Relaxed structures from a DFT study of these cases:
- an O vacancy with added H near the interface of amorphous Al2O3 on amorphous In3GaZn2O8
- an O vacancy near the interface of amorphous Al2O3 on amorphous In3GaZn2O8

They can include metastable forms and reference structures, such as a clean host or a free molecule. Learned potentials proposed many of the starting structures, and made any amorphous part.

A periodic cell (Al52Ga10HIn30O157Zn20, charge +3), relaxed in HSE06:
270
Lattice="11 0 0 0 11 0 0 0 26.1985" pbc="T T T"
In 8.319 3.536 0.171
O 0.291 7.581 0.325
O 0.055 10.44 0.447
O 5.753 6.978 0.561
In 2.608 3.715 0.674
Zn 3.653 0.332 0.754
O 9.179 5.168 0.979
O 5.967 3.115 1.129
Ga 5.774 5.09 1.052
In 3.745 7.424 1.089
In 9.749 8.987 1.195
Zn 7.726 0.779 1.423
O 3.896 5.188 1.414
In 0.029 5.9 1.525
O 9.066 2.245 1.651
Zn 0.007 2.258 1.663
O 3.231 9.596 1.677
Zn 1.356 10.1 1.841
O 3.293 2.006 1.912
O 0.978 3.955 2.144
O 6.075 0.154 2.31
O 9.405 7.405 2.483
O 8.844 10.483 2.503
O 0.876 0.831 2.73
Zn 8.379 5.682 2.704
In 5.342 2.045 2.789
O 6.456 5.577 2.799
O 3.919 7.268 3.105
Zn 4.25 5.146 3.437
Ga 2.4 1.551 3.528
O 0.658 6.495 3.508
O 0.241 9.384 3.523
Zn 8.88 2.765 3.558
In 4.21 9.403 3.586
Ga 10.187 10.934 3.754
O 7.192 1.958 3.933
O 9.492 4.534 3.971
Ga 10.223 7.652 4.132
O 6.109 8.908 4.149
O 3.694 0.385 4.216
O 4.753 3.445 4.168
In 7.21 10.667 4.187
In 0.712 4.402 4.289
Zn 2.369 7.06 4.329
O 10.043 1.549 4.575
In 6.485 6.912 4.639
O 2.727 5.231 4.784
O 1.818 2.603 4.902
O 8.563 7.16 5.063
O 2.942 8.7 5.192
Zn 1.18 9.464 5.334
O 9.01 10.233 5.373
In 6.333 2.911 5.599
O 6.902 5.014 5.673
O 10.89 8.059 5.85
O 6.44 0.478 6.005
Zn 4.398 0.52 6.052
In 9.011 4.968 6.072
O 0.162 4.895 6.217
O 5.122 6.901 6.221
In 3.143 3.912 6.267
In 9.179 1.104 6.474
Zn 1.197 1.599 6.56
O 4.556 2.397 6.603
O 8.123 2.975 6.739
O 1.135 10.656 6.803
In 8.978 8.39 6.87
Zn 0.427 6.562 7.106
In 3.916 8.257 7.118
Zn 5.879 5.478 7.312
O 10.616 2.141 7.442
O 9.426 6.384 7.649
O 4.358 10.279 7.559
O 2.161 2.816 7.767
O 1.831 7.773 7.828
O 7.222 8.736 7.882
In 6.482 10.758 8.026
O 4.189 4.715 8.066
Ga 0.973 9.485 8.194
O 8.422 0.542 8.367
In 4.038 2.521 8.708
O 10.223 9.093 8.708
In 7.788 2.8 8.849
O 5.993 1.716 8.929
O 6.843 4.845 8.905
In 0.38 3.006 9.131
O 4.425 8.015 9.184
Zn 8.668 5.591 9.265
O 9.442 3.834 9.718
Zn 2.264 7.535 9.808
In 6.587 8.117 9.805
O 1.869 9.637 9.797
In 4.014 10.07 9.859
O 3.35 1.017 9.956
In 4.799 5.238 10.043
O 6.134 10.139 10.127
In 9.268 0.134 10.22
O 10.943 1.259 10.261
Ga 10.149 8.078 10.312
O 1.809 3.81 10.381
O 8.504 7.214 10.38
Zn 1.601 0.442 10.65
O 0.517 6.934 10.599
O 4.598 3.283 10.703
Zn 5.95 1.685 10.939
O 7.973 1.707 10.878
O 3.2 6.357 11.037
O 5.997 6.538 11.117
O 9.845 9.534 11.489
Ga 2.966 2.881 11.58
In 1.392 5.38 11.836
In 9.169 3.028 11.901
O 3.723 9.553 12.013
Zn 7.833 6.463 12.15
O 2.103 1.404 12.281
In 4.474 7.501 12.292
O 10.828 4.034 12.4
O 7.908 4.591 12.609
O 5.36 1.242 12.697
O 6.203 8.558 12.745
O 2.89 4.204 12.846
Zn 5.507 10.352 12.835
O 10.018 1.451 13.291
Ga 9.909 9.006 13.291
O 8.684 7.627 13.5
Ga 0.84 1.501 13.573
In 2.462 9.473 13.665
O 0.611 8.444 13.767
O 0.854 5.733 13.985
O 3.4 7.55 14.019
Al 10.929 4.28 14.12
Ga 5.893 2.084 14.21
O 5.663 3.925 14.281
Al 7.51 4.261 14.296
Zn 3.841 4.549 14.377
O 7.7 2.458 14.459
O 1.391 0.032 14.552
In 7.111 8.526 14.605
O 0.908 2.947 14.723
O 6.341 10.47 14.697
O 9.412 9.985 14.811
O 9.424 4.551 14.997
Al 0.734 7.129 14.961
In 9.132 1.125 15.201
O 7.265 5.736 15.384
O 3.031 9.398 15.758
O 5.237 1.6 15.928
O 10.188 7.291 15.873
Al 3.618 7.653 15.858
O 4.034 5.795 15.95
Al 8.968 5.991 15.953
O 5.59 7.71 15.982
O 1.902 6.887 16.241
Al 6.136 0.092 16.298
O 2.98 3.558 16.315
Al 9.746 9.004 16.282
Al 1.802 10.581 16.252
Al 5.755 5.886 16.414
Al 1.185 2.693 16.461
O 8.059 8.527 16.622
O 10.356 2.125 16.698
O 7.812 0.455 16.8
Al 2.391 5.224 16.757
O 1.967 1.194 16.929
Al 4.529 2.898 16.944
O 0.267 9.774 16.92
O 0.641 4.321 17.145
O 5.719 4.21 17.254
O 5.485 9.889 17.425
Al 9.761 3.603 17.479
O 8.887 5.185 17.538
Al 6.526 8.317 17.492
O 8.03 2.924 17.903
O 6.627 6.441 17.978
O 3.839 7.773 17.956
Al 7.261 4.506 18.106
O 2.579 10.308 18.244
Al 7.912 1.256 18.357
O 4.176 2.029 18.427
Al 4.067 9.443 18.354
O 2.53 5.352 18.531
Al 0.805 9.669 18.638
Al 2.503 1.181 18.716
O 1.426 2.626 18.973
Al 2.648 7.019 18.995
Al 1.056 4.42 19.097
O 6.471 0.624 19.208
O 1.272 8.054 19.152
O 10.156 3.539 19.306
O 6.807 8.584 19.257
O 10.12 9.133 19.261
O 9.317 0.931 19.402
O 10.969 5.796 19.481
O 0.775 0.244 19.571
Al 10.872 1.897 19.604
Al 7.171 6.859 19.694
Al 5.043 1.558 19.904
O 7.467 4.813 19.882
Al 10.633 7.493 19.902
Al 9.385 5.118 20.04
O 8.877 6.884 20.127
O 4.533 9.412 20.185
Al 6.391 10.034 20.288
Al 9.479 10.391 20.262
O 3.346 0.935 20.428
O 3.167 6.965 20.738
O 5.774 6.407 20.79
O 5.854 2.874 20.863
O 1.713 4.451 21.007
O 7.979 10.241 21.097
Al 6.039 4.659 21.195
Al 4.803 7.838 21.304
Al 0.998 0.186 21.413
O 5.567 0.406 21.442
O 0.409 1.895 21.365
O 2.145 9.83 21.537
Al 3.829 10.57 21.503
O 0.286 7.401 21.593
O 10.474 10.371 21.699
O 9.691 4.826 21.823
Al 2.885 5.533 21.76
O 6.195 8.748 21.963
Al 1.356 3.119 22.106
Al 6.38 1.814 22.214
O 4.268 4.522 22.163
Al 1.888 8.11 22.166
Al 0.108 5.821 22.56
Al 7.61 9.461 22.615
O 8.093 2.092 22.748
O 7.073 4.628 22.688
O 3.691 8.26 22.705
Al 8.668 3.827 22.871
O 2.696 2.381 23.055
O 1.913 6.359 23.07
O 0.634 4.128 23.317
O 9.106 8.881 23.383
Al 10.539 10.025 23.392
O 3.95 10.856 23.353
O 1.017 0.292 23.483
Al 4.084 3.387 23.531
O 5.548 2.396 23.658
O 7.03 10.785 23.733
O 0.91 8.739 23.885
Al 2.631 0.833 23.961
Al 6.471 5.5 24.095
O 4.926 6.177 24.056
Al 8.245 1.028 24.216
O 10.488 6.498 24.165
Al 4.171 7.673 24.267
O 7.502 6.869 24.384
H 1.539 9.274 24.385
Al 5.365 10.607 24.419
O 9.794 0.286 24.492
O 9.322 3.815 24.514
Al 9.114 7.54 24.537
Al 0.054 3.95 24.931
O 5.401 8.889 24.942
Al 1.122 6.896 25.043
O 3.959 3.333 25.307
Al 0.399 0.678 25.407
O 2.833 7.528 25.432
O 6.561 4.459 25.51
O 2.226 0.633 25.63
O 7.482 1.724 25.634
Al 5.654 2.476 25.587
O 5.081 0.729 25.726
Al 6.725 7.891 25.666
O 0.317 2.437 25.84
O 1.123 5.115 25.817
O 8.376 8.468 25.955

A periodic cell (Al52Ga10HIn30O157Zn20, charge +3), relaxed in HSE06:
270
Lattice="11 0 0 0 11 0 0 0 26.1985" pbc="T T T"
In 8.339 3.563 0.146
O 0.36 7.608 0.151
H 0.618 8.551 0.215
O 0.094 10.257 0.476
O 5.785 6.954 0.571
In 2.611 3.719 0.659
Zn 3.647 0.325 0.758
O 9.217 5.217 0.937
O 5.965 3.088 1.148
Ga 5.786 5.069 1.066
In 3.783 7.409 1.073
In 9.482 9.16 1.267
Zn 7.608 0.916 1.439
O 3.91 5.175 1.424
In 0.081 5.891 1.475
O 9.034 2.312 1.673
Zn 10.979 2.3 1.656
O 3.203 9.601 1.704
O 3.264 2.019 1.922
Zn 1.348 10.134 1.965
O 0.983 3.955 2.172
O 6.013 0.182 2.351
O 9.466 7.462 2.41
O 8.774 10.621 2.561
O 0.825 0.87 2.749
Zn 8.412 5.729 2.663
In 5.279 2.079 2.828
O 6.5 5.576 2.791
O 3.946 7.274 3.097
Zn 4.218 5.179 3.442
O 0.68 6.543 3.435
Ga 2.365 1.585 3.536
Zn 8.846 2.82 3.575
O 0.198 9.441 3.559
In 4.226 9.439 3.574
Ga 10.16 10.995 3.823
O 7.158 1.999 3.941
O 9.494 4.588 3.958
Ga 10.239 7.683 4.1
O 6.12 8.931 4.14
O 3.664 0.418 4.225
O 4.733 3.501 4.198
In 7.174 10.72 4.221
In 0.705 4.431 4.283
Zn 2.379 7.094 4.312
O 10.015 1.622 4.609
In 6.486 6.924 4.617
O 2.697 5.268 4.794
O 1.805 2.631 4.917
O 8.57 7.212 5.005
O 2.942 8.733 5.171
Zn 1.181 9.482 5.359
O 9.002 10.284 5.388
In 6.318 2.946 5.621
O 6.911 5.048 5.675
O 10.895 8.064 5.83
O 6.418 0.512 6.025
Zn 4.37 0.543 6.065
In 9.012 4.983 6.07
O 0.155 4.926 6.205
O 5.112 6.917 6.195
In 3.132 3.943 6.274
In 9.172 1.145 6.51
Zn 1.188 1.632 6.578
O 4.54 2.418 6.61
O 8.106 3.005 6.755
O 1.115 10.686 6.814
In 8.977 8.409 6.853
Zn 0.424 6.586 7.104
In 3.916 8.272 7.108
Zn 5.875 5.513 7.309
O 10.609 2.196 7.451
O 9.412 6.405 7.632
O 4.349 10.29 7.556
O 2.154 2.846 7.778
O 1.831 7.797 7.816
O 7.217 8.75 7.863
In 6.475 10.773 8.036
O 4.186 4.741 8.06
Ga 0.969 9.507 8.204
O 8.415 0.557 8.384
In 4.026 2.536 8.715
O 10.22 9.095 8.695
O 5.985 1.732 8.934
In 7.772 2.826 8.869
O 6.835 4.872 8.901
In 0.37 3.027 9.156
O 4.428 8.02 9.169
Zn 8.667 5.609 9.259
O 9.429 3.853 9.726
Zn 2.257 7.545 9.801
In 6.586 8.12 9.789
O 1.867 9.641 9.805
O 3.355 1.013 9.947
In 4.014 10.067 9.87
In 4.788 5.253 10.042
O 6.136 10.14 10.123
In 9.258 0.152 10.244
O 10.948 1.255 10.244
Ga 10.144 8.09 10.306
O 1.814 3.827 10.385
O 8.498 7.229 10.371
O 0.507 6.936 10.578
Zn 1.608 0.453 10.651
O 4.59 3.295 10.703
Zn 5.933 1.69 10.944
O 7.961 1.721 10.886
O 3.193 6.376 11.033
O 5.99 6.549 11.11
O 9.846 9.541 11.488
Ga 2.962 2.902 11.595
In 1.388 5.398 11.834
In 9.15 3.035 11.925
O 3.727 9.553 12.02
Zn 7.824 6.479 12.148
O 2.107 1.414 12.28
In 4.476 7.5 12.304
O 10.832 4.023 12.382
O 7.894 4.604 12.601
O 5.359 1.234 12.699
O 2.898 4.232 12.847
O 6.209 8.549 12.754
Zn 5.516 10.345 12.847
O 10.019 1.433 13.278
Ga 9.915 9.007 13.293
O 8.691 7.63 13.493
Ga 0.838 1.49 13.569
In 2.472 9.475 13.684
O 0.62 8.448 13.764
O 0.838 5.743 13.957
O 3.406 7.551 14.03
Al 10.931 4.279 14.101
Ga 5.901 2.075 14.212
O 5.668 3.915 14.278
Al 7.51 4.263 14.29
O 7.712 2.454 14.434
Zn 3.847 4.537 14.391
O 1.402 0.039 14.568
In 7.119 8.514 14.616
O 0.918 2.95 14.699
O 6.354 10.463 14.7
O 9.425 9.977 14.819
O 9.424 4.549 14.967
Al 0.737 7.126 14.954
In 9.127 1.11 15.196
O 7.272 5.735 15.379
O 3.029 9.391 15.769
O 5.249 1.588 15.927
Al 8.978 5.974 15.947
O 10.192 7.283 15.868
Al 3.622 7.643 15.876
O 4.046 5.788 15.958
O 5.603 7.702 15.988
O 1.903 6.861 16.227
Al 6.143 0.078 16.305
O 2.996 3.544 16.289
Al 9.756 8.996 16.295
Al 1.805 10.577 16.278
Al 1.191 2.678 16.43
Al 5.768 5.88 16.42
O 8.068 8.522 16.631
O 10.364 2.109 16.666
O 7.82 0.437 16.802
Al 2.4 5.206 16.754
O 1.969 1.197 16.949
Al 4.541 2.888 16.94
O 0.272 9.764 16.942
O 0.657 4.283 17.143
O 5.736 4.197 17.243
O 5.488 9.875 17.43
Al 9.77 3.567 17.481
O 8.897 5.15 17.519
Al 6.534 8.304 17.502
O 8.04 2.891 17.899
O 3.84 7.762 17.936
O 6.644 6.424 17.983
Al 7.275 4.478 18.101
O 2.581 10.305 18.248
Al 7.925 1.226 18.367
O 4.195 2.031 18.427
Al 4.067 9.429 18.36
O 2.538 5.322 18.521
Al 2.524 1.179 18.735
Al 0.821 9.649 18.667
O 1.446 2.609 19.03
Al 2.684 6.985 19.007
Al 1.069 4.395 19.094
O 6.48 0.6 19.211
O 1.306 8.027 19.153
O 10.162 3.502 19.296
O 6.814 8.561 19.265
O 10.145 9.099 19.286
O 9.327 0.897 19.414
O 10.972 5.76 19.448
O 0.773 0.22 19.614
Al 10.881 1.87 19.629
Al 7.196 6.839 19.7
Al 5.063 1.541 19.906
O 7.489 4.773 19.873
Al 10.667 7.452 19.9
Al 9.397 5.082 20.032
O 8.9 6.849 20.13
O 4.532 9.391 20.182
Al 6.39 10.009 20.299
Al 9.496 10.357 20.288
O 3.385 0.919 20.416
O 3.288 6.862 20.687
O 5.842 6.383 20.826
O 5.876 2.845 20.88
O 1.693 4.469 21.057
O 7.981 10.211 21.097
Al 6.071 4.629 21.196
Al 4.805 7.799 21.297
O 0.386 1.889 21.394
Al 0.955 0.18 21.476
O 5.581 0.378 21.452
Al 3.833 10.553 21.507
O 0.34 7.318 21.568
O 2.139 9.862 21.565
O 10.46 10.323 21.749
O 9.717 4.757 21.807
Al 2.909 5.538 21.784
O 6.18 8.736 21.974
Al 1.376 3.089 22.121
Al 6.406 1.773 22.228
O 4.275 4.492 22.197
Al 1.795 8.208 22.311
Al 0.136 5.744 22.528
Al 7.611 9.435 22.616
O 7.096 4.575 22.691
O 3.66 8.236 22.674
O 8.122 2.041 22.771
Al 8.692 3.776 22.865
O 2.706 2.309 23.052
O 1.933 6.332 23.12
O 0.669 4.083 23.349
O 9.082 8.814 23.376
Al 10.595 9.886 23.44
O 3.966 10.828 23.369
O 0.982 0.293 23.512
Al 4.084 3.318 23.522
O 5.565 2.355 23.67
O 7.043 10.762 23.744
O 0.874 8.651 23.848
Al 2.611 0.753 23.974
O 4.976 6.222 24.043
Al 6.474 5.456 24.08
O 10.489 6.399 24.146
Al 8.28 0.973 24.242
Al 4.179 7.699 24.241
O 7.536 6.79 24.402
Al 5.381 10.601 24.429
O 9.335 3.783 24.509
Al 9.139 7.473 24.509
O 9.791 0.162 24.571
Al 1.191 7.01 24.78
O 5.42 8.88 24.944
Al 0.062 3.926 24.95
O 3.967 3.316 25.303
Al 0.403 0.595 25.411
O 2.879 7.504 25.433
O 6.549 4.421 25.512
O 7.505 1.71 25.65
Al 5.662 2.465 25.59
Al 6.724 7.836 25.624
O 2.216 0.621 25.66
O 5.098 0.712 25.752
O 0.269 2.376 25.854
O 1.109 5.089 25.873
O 8.371 8.428 25.94

A periodic cell (Al52Ga10HIn30O157Zn20, charge +2, net moment 1 μB), relaxed in HSE06:
270
Lattice="11 0 0 0 11 0 0 0 26.1985" pbc="T T T"
O 7.439 9.467 0.237
In 8.312 3.494 0.258
O 0.754 7.539 0.289
H 0.576 8.5 0.255
O 0.066 10.236 0.441
O 5.628 7.02 0.515
In 2.6 3.726 0.643
Zn 3.591 0.329 0.793
Zn 6.826 0.197 0.856
O 9.213 5.218 0.913
Ga 5.763 5.159 1.045
O 5.954 3.141 1.117
In 3.621 7.424 1.059
In 9.3 9.19 1.103
O 3.884 5.178 1.416
In 0.054 5.921 1.48
O 9.143 2.31 1.678
Zn 0.018 2.358 1.657
O 3.141 9.581 1.675
O 3.255 2.028 1.922
Zn 1.275 10.075 1.953
O 1.013 4.015 2.164
O 9.482 7.492 2.329
O 5.695 0.109 2.423
O 8.737 10.538 2.638
O 0.814 0.867 2.709
O 6.513 5.636 2.741
Zn 8.436 5.739 2.656
In 5.31 2.135 2.79
O 3.89 7.282 3.079
Zn 4.152 5.192 3.423
Ga 2.338 1.574 3.529
Zn 8.824 2.746 3.511
O 0.638 6.549 3.466
In 4.225 9.474 3.535
O 0.225 9.455 3.592
Ga 10.161 0.011 3.726
O 7.115 1.962 3.922
O 9.466 4.543 3.947
Ga 10.221 7.744 4.053
O 6.102 8.931 4.147
O 4.724 3.526 4.182
In 7.197 10.707 4.18
O 3.512 0.361 4.29
In 0.669 4.447 4.279
Zn 2.342 7.115 4.312
O 9.996 1.58 4.613
In 6.466 6.926 4.586
O 2.667 5.283 4.802
O 1.773 2.646 4.897
O 8.564 7.201 4.947
O 2.952 8.723 5.184
Zn 1.194 9.502 5.36
O 8.961 10.244 5.472
In 6.308 2.918 5.608
O 6.89 5.033 5.647
O 10.88 8.078 5.819
O 6.377 0.492 5.996
In 8.986 4.992 6.027
Zn 4.337 0.524 6.053
In 3.121 3.933 6.245
O 0.123 4.909 6.218
O 5.127 6.92 6.201
In 9.163 1.114 6.498
Zn 1.169 1.63 6.551
O 4.522 2.409 6.592
O 8.096 2.987 6.739
In 8.948 8.439 6.805
O 1.136 10.687 6.832
Zn 0.391 6.597 7.065
In 3.907 8.269 7.093
Zn 5.871 5.498 7.288
O 10.598 2.142 7.47
O 9.37 6.428 7.599
O 4.332 10.29 7.576
O 2.139 2.847 7.759
O 1.807 7.79 7.821
O 7.204 8.753 7.874
In 6.458 10.771 8.011
O 4.181 4.73 8.051
Ga 0.956 9.5 8.203
O 8.388 0.565 8.385
In 4.015 2.539 8.697
O 10.205 9.127 8.722
In 7.772 2.814 8.847
O 5.97 1.732 8.922
O 6.826 4.864 8.89
In 0.368 3.026 9.135
Zn 8.654 5.615 9.222
O 4.406 8.015 9.168
O 9.426 3.86 9.707
Zn 2.259 7.537 9.788
In 6.574 8.124 9.781
O 1.856 9.648 9.808
In 3.995 10.079 9.85
O 3.332 1.035 9.954
In 4.794 5.25 10.024
O 6.112 10.143 10.127
In 9.262 0.134 10.211
O 10.921 1.287 10.288
Ga 10.14 8.087 10.304
O 1.81 3.815 10.377
O 8.496 7.222 10.368
Zn 1.583 0.456 10.645
O 0.508 6.939 10.588
O 4.593 3.296 10.697
Zn 5.936 1.691 10.929
O 7.962 1.713 10.876
O 3.193 6.365 11.03
O 5.989 6.549 11.103
O 9.841 9.539 11.494
Ga 2.965 2.881 11.576
In 1.393 5.387 11.822
In 9.17 3.026 11.883
O 3.723 9.555 12.016
Zn 7.829 6.465 12.133
O 2.105 1.4 12.283
In 4.471 7.504 12.287
O 10.835 4.021 12.378
O 7.908 4.591 12.595
O 5.364 1.235 12.692
O 2.891 4.207 12.841
O 6.206 8.549 12.751
Zn 5.521 10.345 12.821
O 10.02 1.441 13.289
Ga 9.915 9 13.289
O 8.69 7.622 13.491
Ga 0.838 1.486 13.569
In 2.473 9.476 13.679
O 0.621 8.446 13.767
O 0.843 5.735 13.956
O 3.412 7.551 14.025
Al 10.933 4.271 14.095
Ga 5.901 2.071 14.207
O 5.671 3.912 14.27
Al 7.518 4.254 14.282
Zn 3.853 4.538 14.37
O 7.707 2.45 14.453
O 1.4 0.035 14.573
In 7.119 8.514 14.607
O 0.921 2.946 14.702
O 6.356 10.465 14.694
O 9.429 9.972 14.817
Al 0.74 7.119 14.948
O 9.429 4.542 14.967
In 9.129 1.107 15.195
O 7.276 5.73 15.369
O 3.032 9.389 15.768
O 5.247 1.587 15.927
O 4.053 5.783 15.948
Al 8.98 5.969 15.941
O 10.196 7.277 15.866
Al 3.627 7.641 15.869
O 5.61 7.698 15.984
O 1.909 6.857 16.22
Al 6.146 0.078 16.3
O 3 3.541 16.291
Al 9.761 8.99 16.29
Al 1.808 10.573 16.279
Al 1.195 2.674 16.432
Al 5.776 5.875 16.414
O 8.073 8.519 16.626
O 10.367 2.102 16.672
Al 2.405 5.202 16.745
O 7.822 0.435 16.801
O 1.98 1.194 16.948
Al 4.548 2.891 16.941
O 0.276 9.758 16.945
O 0.657 4.28 17.139
O 5.744 4.198 17.242
O 5.491 9.874 17.423
Al 9.768 3.565 17.477
O 8.896 5.147 17.514
Al 6.54 8.304 17.498
O 8.04 2.89 17.902
O 3.843 7.761 17.922
O 6.651 6.422 17.98
Al 7.277 4.478 18.115
O 2.583 10.305 18.252
Al 7.923 1.225 18.366
O 4.207 2.049 18.438
Al 4.071 9.427 18.355
O 2.536 5.317 18.512
Al 2.54 1.184 18.735
Al 0.826 9.644 18.672
O 1.447 2.602 19.024
Al 2.697 6.979 19
Al 1.065 4.39 19.082
O 6.48 0.608 19.209
O 1.316 8.019 19.152
O 10.168 3.5 19.29
O 6.824 8.565 19.258
O 10.151 9.092 19.288
O 9.323 0.891 19.412
O 10.973 5.756 19.445
O 0.755 0.21 19.619
Al 10.878 1.862 19.619
Al 7.208 6.841 19.695
Al 5.074 1.557 19.924
O 7.508 4.772 19.887
Al 10.673 7.447 19.899
Al 9.4 5.078 20.041
O 8.91 6.852 20.132
O 4.533 9.386 20.17
Al 6.386 10.007 20.298
Al 9.497 10.35 20.289
O 3.386 0.922 20.407
O 3.331 6.83 20.659
O 5.87 6.389 20.819
O 5.907 2.859 20.921
O 1.688 4.465 21.052
O 7.981 10.211 21.097
Al 6.1 4.659 21.277
Al 4.82 7.782 21.309
O 5.574 0.378 21.433
O 0.371 1.884 21.384
Al 0.924 0.174 21.485
O 2.109 9.864 21.547
Al 3.81 10.539 21.488
O 0.339 7.314 21.568
O 9.733 4.758 21.808
Al 2.927 5.525 21.756
O 10.437 10.299 21.768
O 6.182 8.754 21.971
Al 1.358 3.085 22.114
Al 6.428 1.739 22.238
O 4.292 4.495 22.195
Al 1.769 8.22 22.327
Al 0.176 5.719 22.509
O 3.629 8.281 22.621
Al 7.6 9.465 22.632
O 8.132 2.085 22.759
O 7.171 4.706 22.768
Al 8.712 3.804 22.904
O 2.696 2.329 23.037
O 1.955 6.307 23.085
O 0.643 4.061 23.342
O 3.94 10.89 23.334
O 0.969 0.288 23.49
Al 4.094 3.314 23.5
O 9.046 8.85 23.465
Al 10.595 9.905 23.478
O 5.561 2.337 23.665
O 7.017 10.852 23.677
O 5.18 6.393 23.786
O 0.849 8.625 23.869
Al 2.576 0.778 23.952
O 10.544 6.347 24.143
Al 8.286 1.03 24.239
Al 6.628 5.643 24.182
Al 4.225 7.731 24.16
Al 5.351 10.676 24.373
Al 9.297 7.489 24.549
O 9.79 0.217 24.563
O 9.315 3.756 24.562
Al 1.278 6.918 24.808
O 7.626 7.016 24.794
O 5.3 8.98 24.868
Al 0.048 3.931 24.957
O 3.977 3.338 25.277
O 2.974 7.381 25.32
Al 0.396 0.607 25.451
O 6.561 4.509 25.527
O 2.227 0.608 25.636
O 7.44 1.727 25.617
Al 5.671 2.548 25.568
O 5.141 0.711 25.806
O 0.347 2.393 25.841
O 1.137 5.085 25.831
Al 6.571 8.121 25.783
